Relaxed structures from a DFT study of these cases:
- solid Ca(C14H23)2(thf) (C14H23 has SMILES CC(C)c1cc(C(C)C)c(C(C)C)[cH-]1); molecular crystal, 2 formula units per primitive cell, hypothetical packing copied from the Sr analogue
- gaseous Ca(C14H23)2(thf) (C14H23 has SMILES CC(C)c1cc(C(C)C)c(C(C)C)[cH-]1); 2 formula units per primitive cell, hypothetical packing copied from the Sr analogue

They can include metastable forms, forms that only their symmetry keeps from distorting, and reference structures, such as a clean host or a free molecule. Many lattices were held, and may come from another functional.

The crystal (CaC32H54O), relaxed in rev-vdW-DF2 with the lattice free:
{"group": "C2/c", "cell": {"a": 13.346, "b": 12.441, "c": 18.668, "beta": 106.89}, "sites": [["C", "8f", 0.0077, 0.4096, 0.3841], ["C", "8f", 0.0485, 0.2464, 0.7844], ["C", "8f", 0.0594, 0.317, 0.1015], ["C", "8f", 0.0866, 0.0337, 0.5983], ["C", "8f", 0.0901, 0.132, 0.7863], ["C", "8f", 0.107, 0.2495, 0.1703], ["C", "8f", 0.1385, 0.2863, 0.2459], ["C", "8f", 0.1386, 0.0768, 0.1006], ["C", "8f", 0.1433, 0.1417, 0.1701], ["C", "8f", 0.1444, 0.3603, 0.0683], ["C", "8f", 0.1462, 0.324, 0.5956], ["C", "8f", 0.1745, 0.1393, 0.4165], ["C", "8f", 0.1947, 0.203, 0.2927], ["C", "8f", 0.197, 0.1133, 0.2457], ["C", "8f", 0.2381, 0.2084, 0.377], ["C", "8f", 0.2488, 0.063, 0.0917], ["Ca", "4e", 0, 0.1324, 0.25], ["H", "8f", 0.0061, 0.0269, 0.6026], ["H", "8f", 0.008, 0.2648, 0.058], ["H", "8f", 0.0262, 0.264, 0.8356], ["H", "8f", 0.0386, 0.4641, 0.1598], ["H", "8f", 0.0396, 0.4579, 0.4352], ["H", "8f", 0.0737, 0.3797, 0.3657], ["H", "8f", 0.0825, 0.0759, 0.5455], ["H", "8f", 0.0906, 0.1618, 0.3995], ["H", "8f", 0.0914, 0.1228, 0.0517], ["H", "8f", 0.0979, 0.2699, 0.6185], ["H", "8f", 0.1079, 0.3054, 0.7799], ["H", "8f", 0.1092, 0.4052, 0.016], ["H", "8f", 0.1168, 0.321, 0.534], ["H", "8f", 0.1235, 0.366, 0.2649], ["H", "8f", 0.1244, 0.1015, 0.8436], ["H", "8f", 0.1319, 0.0847, 0.6447], ["H", "8f", 0.135, 0.4064, 0.6133], ["H", "8f", 0.1486, 0.125, 0.7553], ["H", "8f", 0.181, 0.0533, 0.404], ["H", "8f", 0.1925, 0.295, 0.0559], ["H", "8f", 0.1968, 0.4154, 0.1084], ["H", "8f", 0.201, 0.4827, 0.8606], ["H", "8f", 0.203, 0.1487, 0.4779], ["H", "8f", 0.2132, 0.3588, 0.9099], ["H", "8f", 0.2317, 0.2931, 0.3935], ["H", "8f", 0.2362, 0.0367, 0.2639], ["H", "8f", 0.2463, 0.0191, 0.0399], ["O", "4e", 0, 0.0641, 0.75]]}

A free molecule (32 C, 1 Ca, 54 H and 1 O atoms), relaxed in rev-vdW-DF2:
88
pbc="F F F"
H -1.569 2.644 1.668
H -0.568 4.114 1.656
H -0.197 2.8 0.523
H -1.104 2.334 4.2
H 0.577 2.295 4.776
H -0.122 3.822 4.164
H -0.518 -2.911 -1.868
H 0.798 -4.084 -1.634
H 0.61 -2.748 -0.483
H 0.32 -2.435 -4.275
H 2.015 -1.963 -4.528
H 1.617 -3.631 -4.021
H 4.16 -1.11 1.447
H 4.316 -2.803 0.931
H 3.307 -1.672 -0.009
H 2.044 -3.12 3.892
H 3.606 -3.62 3.188
H 3.377 -1.95 3.782
H -1.707 -2.95 0.727
H -2.385 -3.93 2.052
H -2.691 -2.178 2
H -1.758 -2.065 4.423
H -1.42 -3.816 4.381
H -0.117 -2.653 4.762
H 3.945 2.148 -0.669
H 3.574 3.814 -0.174
H 2.722 2.444 0.588
H 1.891 3.624 -3.515
H 3.118 4.481 -2.543
H 3.429 2.821 -3.129
H -2.223 2.447 -1.104
H -2.864 3.258 -2.555
H -2.726 1.484 -2.52
H -1.358 1.666 -4.721
H -1.483 3.445 -4.659
H 0.117 2.653 -4.762
H -3.419 -0.117 1.59
H -3.171 1.406 0.675
H -2.98 -0.703 -2.203
H -2.535 -2.136 -1.223
H -5.61 0.119 0.559
H -4.916 0.854 -0.913
H -5.196 -1.503 -1.595
H -4.628 -2.076 -0.002
H 1.395 2.797 2.467
H 2.486 -2.3 -2.095
H 1.919 -3.213 1.394
H 0.043 -3.516 2.398
H 1.282 3.623 -1.087
H -0.389 3.471 -2.431
H 2.647 0.625 1.852
H -1.542 0.117 2.938
H 3.017 0.101 -1.309
H -0.886 -0.428 -3.171
O -2.417 -0.309 -0.232
C -0.536 3.016 1.553
C -0.091 2.73 4.018
C 0.534 -3.016 -1.553
C 1.347 -2.569 -3.898
C 3.612 -1.959 1.007
C 2.885 -2.789 3.264
C -1.934 -2.955 1.805
C -1.008 -2.822 4.139
C 3.131 2.823 -0.36
C 2.655 3.498 -2.733
C -2.238 2.421 -2.205
C -0.889 2.579 -4.321
C -3.434 0.342 0.587
C -3.068 -1.175 -1.21
C -4.755 0.096 -0.131
C -4.518 -1.283 -0.759
C 0.384 2.37 2.603
C 1.444 -2.136 -2.428
C 2.405 -2.339 1.871
C -0.671 -2.707 2.642
C 2.051 2.91 -1.444
C -0.819 2.516 -2.785
C 1.676 0.169 2.043
C -0.526 -0.092 2.596
C 2.016 0.303 -1.689
C -0.037 0.019 -2.65
C 0.503 0.875 2.42
C 1.149 -0.663 -2.261
C 1.388 -1.226 2.002
C 0.014 -1.39 2.351
C 1.387 1.582 -1.736
C 0.106 1.405 -2.34
Ca 0.001 0 0

A free molecule (32 C, 1 Ca, 54 H and 1 O atoms), relaxed in rev-vdW-DF2:
88
pbc="F F F"
H -1.641 2.679 2.071
H -0.684 4.147 1.763
H -0.628 2.802 0.602
H -0.476 2.483 4.403
H 1.299 2.435 4.482
H 0.469 3.952 4.031
H -0.327 -2.918 -1.912
H 1.047 -4.048 -1.894
H 0.942 -2.787 -0.652
H 0.247 -2.285 -4.371
H 1.884 -1.712 -4.759
H 1.616 -3.423 -4.315
H 4.116 -3.053 0.989
H 3.098 -1.967 0.005
H 4.066 -1.312 1.343
H 2.037 -2.897 4.126
H 3.509 -3.594 3.391
H 3.429 -1.85 3.774
H -1.855 -4.272 1.886
H -2.158 -2.697 1.104
H -0.618 -3.55 0.829
H -2.674 -1.707 3.463
H -2.331 -3.303 4.162
H -1.454 -1.86 4.747
H 3.054 2.161 0.532
H 4.056 2.246 -0.935
H 3.653 3.735 -0.052
H 2.85 4.721 -2.183
H 3.092 3.209 -3.104
H 1.5 4 -3.093
H -2.333 2.185 -0.961
H -2.986 3.125 -2.326
H -2.726 1.373 -2.5
H -1.57 3.663 -4.339
H 0.074 2.976 -4.496
H -1.341 1.913 -4.606
H -2.859 -0.89 -2.252
H -2.456 -2.368 -1.318
H -3.388 -0.592 1.56
H -3.114 1.023 0.83
H -5.104 -1.666 -1.746
H -4.591 -2.363 -0.185
H -5.559 -0.207 0.513
H -4.813 0.632 -0.877
H 1.432 2.832 2.018
H 2.611 -2.159 -2.406
H 1.742 -3.302 1.659
H -0.046 -3.281 3.244
H 1.276 3.524 -0.647
H -0.531 3.481 -2.088
H 2.676 0.532 1.781
H -1.52 0.304 2.917
H 3.048 0.147 -1.34
H -0.855 -0.336 -3.211
O -2.35 -0.58 -0.254
C -0.678 3.048 1.678
C 0.447 2.855 3.928
C 0.758 -2.997 -1.722
C 1.312 -2.385 -4.104
C 3.455 -2.173 1.025
C 2.848 -2.711 3.405
C -1.386 -3.32 1.583
C -1.869 -2.352 3.855
C 3.26 2.756 -0.368
C 2.379 3.768 -2.476
C -2.313 2.294 -2.057
C -0.932 2.798 -4.091
C -2.981 -1.402 -1.283
C -3.382 -0.021 0.616
C -4.446 -1.518 -0.878
C -4.684 -0.188 -0.152
C 0.497 2.43 2.45
C 1.535 -2.029 -2.628
C 2.294 -2.404 2
C -0.785 -2.59 2.797
C 2.009 2.934 -1.234
C -0.889 2.553 -2.571
C 1.683 0.14 2.003
C -0.521 0.02 2.586
C 2.04 0.357 -1.699
C -0.015 0.091 -2.66
C 0.545 0.926 2.321
C 1.195 -0.585 -2.341
C 1.331 -1.239 2.065
C -0.043 -1.315 2.444
C 1.377 1.618 -1.639
C 0.091 1.45 -2.236
Ca 0.032 -0.115 -0.023
